Relaxed point defects in NaTaO3 (R-3)

Each is one defect in a periodic cell, named by the atoms that it adds and removes. Nearby atoms may have rearranged, and its site needn't be the most stable one. Unless it was free, the lattice is the bulk crystal's, which may come from another functional.

One O vacancy (Na12O35Ta12, charge +2), loosely relaxed in r2SCAN:
59
Lattice="-2.6674 -7.7001 5.2023 -8.0022 1.54 5.2023 -8.0022 -1.54 -5.2022" pbc="T T T"
O -9.786 -1.333 -3.807
Ta -8.233 -1.699 -2.877
O -11.782 -1.296 -1.462
O -9.066 -5.93 -1.441
O -8.443 -3.01 -1.437
Na -10.682 -3.066 -0.403
Na -5.285 -3.264 -0.289
Na -2.743 -1.623 0.338
Na -10.684 -6.09 0.391
Na -13.329 -1.532 0.39
Na -8.117 -1.523 0.493
O -7.31 -6.061 1.397
O -10.139 -1.585 1.446
O -12.294 0.4 1.372
O -12.72 -6.253 1.489
O -15.018 -4.391 1.509
O -9.671 -4.279 1.472
O -4.344 -4.334 1.518
O -12.257 -3.329 1.457
O -6.912 -3.226 1.489
O -15.449 -1.661 1.451
O -4.762 -1.596 1.473
O -7.01 0.294 1.454
O -9.494 -8.158 2.01
Ta -10.66 0.002 2.348
Ta -13.305 -4.651 2.357
Ta -2.669 -4.625 2.402
Ta -8.022 -4.436 2.424
Ta -5.357 -0.006 2.372
Ta -7.794 -7.432 2.581
Ta -13.389 -7.696 2.845
Ta -15.957 -3.163 2.822
Ta -10.721 -3.052 2.804
Ta -5.3 -3.051 2.862
O -11.681 -8.104 3.691
O -6.388 -7.984 3.708
O -13.884 -6.111 3.747
O -8.563 -6.049 3.652
O -11.74 -4.394 3.702
O -6.434 -4.329 3.74
O -14.285 -3.402 3.714
O -9.006 -3.268 3.703
O -11.338 -1.468 3.679
O -5.898 -1.462 3.74
O -9.143 0.245 3.704
O -3.219 -6.11 3.764
O -3.638 -3.362 3.753
Na -15.947 -6.218 4.598
Na -10.658 -6.176 4.768
Na -5.343 -6.143 4.813
Na -7.988 -1.495 4.804
Na -13.23 -4.644 5.564
Na -8.028 -4.628 5.621
O -12.236 -6.406 6.656
O -6.925 -6.368 6.714
O -10.105 -4.674 6.691
O -9.576 -1.781 6.725
Ta -10.684 -6.154 8.02
O -9.029 -6.479 8.929

One O vacancy (Na12O35Ta12), loosely relaxed in r2SCAN:
59
Lattice="-2.6674 -7.7001 5.2023 -8.0022 1.54 5.2023 -8.0022 -1.54 -5.2022" pbc="T T T"
O -9.656 -1.19 -3.74
Ta -7.946 -1.533 -2.853
O -9.089 -5.884 -1.467
O -11.751 -1.326 -1.497
O -8.425 -2.976 -1.436
O -3.817 -0.441 -1.404
Na -10.636 -3.07 -0.393
Na -5.315 -3.089 -0.393
Na -10.674 -6.16 0.385
Na -13.308 -1.538 0.391
Na -8.06 -1.526 0.438
Na -2.686 -1.536 0.431
O -9.566 -7.966 1.379
O -7.51 -6.201 1.39
O -12.753 -6.217 1.47
O -15.008 -4.326 1.501
O -9.681 -4.297 1.46
O -4.326 -4.31 1.472
O -12.247 -3.318 1.499
O -6.916 -3.313 1.47
O -15.358 -1.597 1.496
O -10.112 -1.578 1.504
O -4.784 -1.593 1.474
O -12.324 0.323 1.452
O -7.037 0.295 1.491
Ta -8.006 -4.621 2.347
Ta -13.326 -4.641 2.382
Ta -2.654 -4.595 2.372
Ta -10.696 -0.003 2.423
Ta -5.348 0.008 2.375
Ta -13.308 -7.723 2.825
Ta -8.041 -7.705 2.752
Ta -10.667 -3.095 2.839
Ta -5.338 -3.077 2.831
Ta -15.962 -3.072 2.851
O -11.654 -8.021 3.747
O -13.899 -6.123 3.721
O -8.582 -6.135 3.693
O -3.251 -6.076 3.724
O -11.742 -4.411 3.728
O -6.411 -4.418 3.692
O -8.984 -3.392 3.722
O -3.658 -3.349 3.717
O -5.93 -1.492 3.729
O -14.306 -3.4 3.752
O -11.228 -1.515 3.762
O -9.124 0.281 3.77
Na -16 -6.156 4.76
Na -10.665 -6.184 4.813
Na -5.362 -6.2 4.806
Na -8.011 -1.526 4.821
Na -13.341 -4.633 5.6
Na -7.994 -4.625 5.584
O -12.278 -6.382 6.732
O -6.931 -6.396 6.687
O -10.08 -4.661 6.692
O -9.562 -1.737 6.703
Ta -10.685 -6.142 8.047
O -9.007 -6.457 8.93

One O vacancy (Na12O35Ta12, charge -2, atomic moments summing to 1.3 μB), loosely relaxed in r2SCAN:
59
Lattice="-2.6674 -7.7001 5.2023 -8.0022 1.54 5.2023 -8.0022 -1.54 -5.2022" pbc="T T T"
O -9.67 -1.176 -3.728
Ta -7.797 -1.469 -2.674
O -9.1 -5.925 -1.515
O -11.743 -1.325 -1.52
O -8.547 -3.039 -1.391
Na -10.667 -3.067 -0.382
Na -5.343 -3.041 -0.412
Na -10.689 -6.152 0.352
Na -13.342 -1.539 0.416
Na -2.647 -1.489 0.422
Na -8.072 -1.537 0.481
O -9.602 -7.873 1.311
O -12.743 -6.209 1.444
O -7.403 -6.163 1.376
O -12.332 0.267 1.416
O -15.01 -4.349 1.483
O -9.676 -4.324 1.47
O -4.335 -4.31 1.467
O -12.251 -3.329 1.493
O -6.914 -3.29 1.509
O -10.112 -1.592 1.514
O -4.755 -1.579 1.484
O -7.03 0.288 1.499
O -15.345 -1.615 1.561
Ta -13.347 -4.651 2.389
Ta -8.002 -4.694 2.354
Ta -2.648 -4.601 2.362
Ta -10.745 0.032 2.423
Ta -5.327 0.023 2.378
Ta -8.159 -7.793 2.742
Ta -13.249 -7.765 2.758
Ta -10.654 -3.079 2.831
Ta -5.357 -3.081 2.819
Ta -15.981 -3.022 2.834
O -6.383 -8.077 3.728
O -13.886 -6.121 3.687
O -8.616 -6.098 3.677
O -3.28 -6.092 3.694
O -11.742 -4.396 3.727
O -6.404 -4.414 3.714
O -14.326 -3.392 3.744
O -8.991 -3.356 3.728
O -3.657 -3.355 3.704
O -5.924 -1.491 3.734
O -11.662 -7.99 3.803
O -11.25 -1.503 3.756
O -9.076 0.241 3.758
Na -10.639 -6.192 4.802
Na -5.366 -6.213 4.782
Na -15.98 -6.133 4.78
Na -8 -1.53 4.838
Na -13.314 -4.635 5.579
Na -8.009 -4.623 5.555
O -12.262 -6.393 6.72
O -6.959 -6.375 6.664
O -10.085 -4.666 6.673
O -9.581 -1.739 6.674
Ta -10.691 -6.164 8.043
O -8.995 -6.443 8.922

One O vacancy (Na12O35Ta12, charge -4), loosely relaxed in r2SCAN:
59
Lattice="-2.6674 -7.7001 5.2023 -8.0022 1.54 5.2023 -8.0022 -1.54 -5.2022" pbc="T T T"
O -9.778 -1.21 -3.743
Ta -7.691 -1.426 -2.579
O -9.108 -5.964 -1.54
O -11.751 -1.312 -1.501
O -8.616 -3.083 -1.378
Na -5.391 -2.982 -0.455
Na -10.691 -3.06 -0.368
Na -10.701 -6.14 0.343
Na -2.649 -1.505 0.411
Na -13.361 -1.523 0.464
Na -8.051 -1.531 0.477
O -9.624 -7.811 1.291
O -7.313 -6.108 1.335
O -12.725 -6.21 1.448
O -12.316 0.243 1.41
O -15.015 -4.391 1.465
O -9.679 -4.357 1.484
O -4.347 -4.318 1.48
O -12.259 -3.336 1.491
O -6.913 -3.253 1.548
O -10.082 -1.621 1.52
O -4.717 -1.565 1.521
O -7.029 0.266 1.538
O -15.35 -1.65 1.562
Ta -13.369 -4.656 2.401
Ta -7.991 -4.749 2.361
Ta -2.642 -4.609 2.376
Ta -10.761 0.038 2.44
Ta -5.313 0.036 2.403
Ta -8.22 -7.868 2.746
Ta -13.22 -7.783 2.731
Ta -10.637 -3.08 2.82
Ta -5.373 -3.081 2.813
Ta -15.993 -2.984 2.812
O -6.295 -8.055 3.711
O -13.912 -6.107 3.674
O -8.622 -6.062 3.683
O -3.31 -6.109 3.691
O -11.733 -4.405 3.724
O -6.389 -4.422 3.735
O -14.327 -3.385 3.728
O -3.652 -3.359 3.703
O -8.988 -3.328 3.734
O -11.685 -7.959 3.822
O -11.259 -1.513 3.755
O -5.921 -1.496 3.759
O -9.039 0.208 3.77
Na -10.603 -6.23 4.791
Na -5.386 -6.224 4.787
Na -15.976 -6.11 4.815
Na -7.988 -1.546 4.853
Na -8.029 -4.616 5.538
Na -13.267 -4.64 5.557
O -9.601 -1.757 6.65
O -12.23 -6.415 6.711
O -7.011 -6.339 6.677
O -10.09 -4.675 6.671
Ta -10.698 -6.182 8.05
O -8.992 -6.425 8.937

One O vacancy (Na12O35Ta12, charge -3, atomic moments summing to 0.7 μB), loosely relaxed in r2SCAN:
59
Lattice="-2.6674 -7.7001 5.2023 -8.0022 1.54 5.2023 -8.0022 -1.54 -5.2022" pbc="T T T"
O -9.723 -1.192 -3.744
Ta -7.721 -1.451 -2.641
O -9.1 -5.944 -1.537
O -11.736 -1.311 -1.521
O -8.617 -3.069 -1.407
Na -10.681 -3.061 -0.381
Na -5.364 -3.006 -0.428
Na -10.713 -6.122 0.339
Na -13.334 -1.549 0.417
Na -2.643 -1.489 0.413
Na -8.055 -1.532 0.459
O -9.632 -7.788 1.307
O -7.338 -6.126 1.346
O -12.74 -6.205 1.44
O -12.35 0.241 1.43
O -15.006 -4.352 1.467
O -9.665 -4.331 1.467
O -4.337 -4.306 1.463
O -12.248 -3.336 1.487
O -6.911 -3.265 1.527
O -10.097 -1.6 1.512
O -4.727 -1.565 1.503
O -7.023 0.287 1.508
O -15.314 -1.609 1.572
Ta -7.99 -4.722 2.348
Ta -13.359 -4.65 2.397
Ta -2.644 -4.602 2.356
Ta -10.75 0.043 2.437
Ta -5.312 0.041 2.381
Ta -13.216 -7.773 2.735
Ta -8.19 -7.838 2.732
Ta -10.638 -3.074 2.82
Ta -5.363 -3.073 2.812
Ta -15.992 -3.002 2.827
O -6.304 -8.043 3.703
O -13.893 -6.112 3.676
O -8.628 -6.087 3.657
O -3.292 -6.098 3.677
O -11.735 -4.391 3.721
O -6.396 -4.414 3.718
O -14.332 -3.387 3.74
O -3.654 -3.359 3.699
O -8.989 -3.341 3.731
O -5.918 -1.487 3.743
O -11.643 -7.952 3.789
O -11.253 -1.503 3.751
O -9.048 0.221 3.753
Na -10.615 -6.197 4.794
Na -5.368 -6.21 4.775
Na -15.982 -6.109 4.795
Na -7.99 -1.538 4.84
Na -8.014 -4.612 5.54
Na -13.281 -4.634 5.562
O -12.242 -6.406 6.705
O -6.984 -6.345 6.662
O -10.084 -4.664 6.659
O -9.585 -1.74 6.656
Ta -10.69 -6.172 8.035
O -8.99 -6.43 8.923

One O vacancy (Na12O35Ta12, charge -1, atomic moments summing to 0.7 μB), loosely relaxed in r2SCAN:
59
Lattice="-2.6674 -7.7001 5.2023 -8.0022 1.54 5.2023 -8.0022 -1.54 -5.2022" pbc="T T T"
O -9.621 -1.16 -3.746
Ta -7.861 -1.498 -2.762
O -9.086 -5.879 -1.487
O -11.745 -1.335 -1.522
O -8.392 -2.979 -1.393
O -3.806 -0.435 -1.44
Na -10.621 -3.062 -0.399
Na -5.321 -3.076 -0.408
Na -10.69 -6.134 0.36
Na -13.318 -1.542 0.4
Na -2.666 -1.501 0.417
Na -8.044 -1.528 0.469
O -9.621 -7.853 1.389
O -12.749 -6.211 1.444
O -7.467 -6.203 1.385
O -12.311 0.286 1.406
O -15.006 -4.335 1.492
O -9.677 -4.309 1.46
O -4.32 -4.307 1.463
O -12.241 -3.323 1.488
O -6.904 -3.32 1.485
O -15.358 -1.608 1.517
O -10.089 -1.583 1.502
O -4.777 -1.584 1.464
O -7.035 0.3 1.493
Ta -8.009 -4.667 2.36
Ta -13.325 -4.647 2.378
Ta -2.644 -4.586 2.365
Ta -10.718 0.006 2.396
Ta -5.338 0.014 2.368
Ta -8.091 -7.747 2.74
Ta -13.276 -7.745 2.783
Ta -10.655 -3.09 2.83
Ta -5.349 -3.08 2.818
Ta -15.949 -3.045 2.83
O -13.886 -6.127 3.692
O -8.584 -6.083 3.701
O -3.255 -6.072 3.71
O -11.732 -4.412 3.718
O -6.396 -4.416 3.705
O -14.297 -3.401 3.743
O -8.98 -3.358 3.715
O -3.652 -3.339 3.702
O -11.243 -1.51 3.741
O -5.93 -1.491 3.721
O -11.685 -8.032 3.794
O -9.112 0.279 3.761
Na -10.636 -6.205 4.792
Na -5.357 -6.209 4.788
Na -15.997 -6.137 4.766
Na -8.008 -1.516 4.819
Na -13.329 -4.634 5.586
Na -7.996 -4.629 5.568
O -12.269 -6.376 6.723
O -6.934 -6.399 6.661
O -10.074 -4.653 6.685
O -9.566 -1.72 6.692
Ta -10.688 -6.145 8.043
O -8.999 -6.448 8.924

One O vacancy (Na26O77Ta26, charge +1, atomic moments summing to 0.5 μB), loosely relaxed in r2SCAN:
129
Lattice="-2.6674 10.7802 5.2023 10.6696 -3.08 5.2023 8.0022 7.7001 -5.2022" pbc="T T T"
Ta 7.927 7.678 -2.905
Ta 8.043 4.614 -2.375
Ta 5.318 9.257 -2.365
O 6.932 3.358 -1.463
O 4.344 4.337 -1.477
O 9.707 4.32 -1.475
O 12.755 6.192 -1.481
O 7.566 6.282 -1.465
O 4.26 7.934 -1.475
O 7.037 8.927 -1.522
O 12.255 8.881 -1.453
O 10.078 10.816 -1.506
O 6.91 12.564 -1.482
Na 2.678 1.533 -0.471
Na 10.726 6.076 -0.351
Na 5.36 6.159 -0.401
Na 15.99 6.163 -0.407
Na 7.997 10.783 -0.398
Na 5.332 15.396 -0.4
Na 5.363 3.082 0.378
Na 10.67 3.056 0.394
Na 2.662 7.716 0.387
Na 13.329 7.689 0.401
Na 5.337 12.323 0.391
Na 10.675 12.316 0.392
Na 7.93 7.7 0.454
O 3.674 0.308 1.443
O 3.249 3.054 1.431
O 16.96 4.889 1.428
O 1.105 1.27 1.525
O 6.403 1.303 1.494
O 11.76 1.299 1.485
O 8.576 3.018 1.478
O 13.919 3.025 1.481
O 0.985 4.923 1.473
O 6.327 4.924 1.471
O 11.668 4.899 1.481
O 3.74 5.94 1.473
O 9.092 5.921 1.467
O 14.434 5.933 1.496
O 5.893 7.641 1.475
O 11.237 7.631 1.459
O 16.592 7.64 1.486
O 0.578 7.654 1.477
O 3.654 9.547 1.476
O 8.993 9.521 1.455
O 14.333 9.521 1.472
O 6.422 10.531 1.465
O 11.761 10.534 1.464
O 3.262 12.285 1.482
O 8.586 12.257 1.459
O 11.669 14.149 1.468
O 6.33 14.158 1.489
O 3.771 15.196 1.499
O 9.099 15.151 1.47
O 5.937 16.886 1.453
Ta 5.338 -0.024 2.383
Ta 8.002 4.62 2.365
Ta 13.336 4.615 2.378
Ta 2.648 4.683 2.387
Ta 5.323 9.246 2.374
Ta 10.668 9.233 2.357
Ta 16.001 9.245 2.369
Ta 8.02 13.844 2.368
Ta 2.676 13.879 2.373
Ta 2.734 1.636 2.696
Ta 7.994 1.544 2.833
Ta 13.336 1.541 2.834
Ta -0.021 6.177 2.821
Ta 5.341 6.166 2.831
Ta 10.669 6.158 2.83
Ta 2.669 10.794 2.828
Ta 8 10.768 2.816
Ta 13.332 10.773 2.82
Ta 10.678 15.379 2.822
O 10.089 -1.487 3.731
O 6.885 0.246 3.732
O 12.244 0.241 3.73
O 9.662 1.248 3.732
O 7.409 3.142 3.72
O 12.758 3.141 3.727
O 4.24 4.852 3.711
O 9.575 4.856 3.716
O 1.673 5.879 3.716
O 7.01 5.876 3.718
O 12.345 5.872 3.72
O -0.587 7.761 3.724
O 4.747 7.754 3.724
O 10.087 7.753 3.716
O 15.423 7.753 3.736
O 1.578 9.492 3.721
O 6.911 9.471 3.714
O 12.243 9.468 3.709
O -0.997 10.487 3.721
O 4.343 10.49 3.723
O 9.675 10.478 3.704
O 15.008 10.48 3.716
O 2.106 12.396 3.726
O 7.421 12.363 3.711
O 12.749 12.367 3.713
O 9.588 14.075 3.714
O 14.913 14.091 3.716
O 12.347 15.099 3.717
Na 5.329 3.068 4.811
Na 10.67 3.087 4.805
Na 2.668 7.712 4.81
Na 8.007 7.705 4.81
Na 13.332 7.71 4.815
Na 5.335 12.32 4.81
Na 10.667 12.305 4.813
Na 10.658 0.015 5.585
Na 8 4.627 5.585
Na 0.017 9.235 5.577
Na 5.343 9.238 5.588
Na 10.665 9.245 5.584
Na 13.309 13.831 5.561
O 9.087 2.851 6.679
O 5.919 4.555 6.671
O 8.998 6.459 6.675
O 6.427 7.46 6.674
O 11.758 7.484 6.683
O 3.256 9.183 6.679
O 8.579 9.19 6.683
O 6.319 11.073 6.689
O 11.673 11.078 6.684
Ta 5.342 6.152 7.563
Ta 10.67 6.175 7.569
Ta 7.996 10.781 7.58
Ta 7.998 7.699 8.028
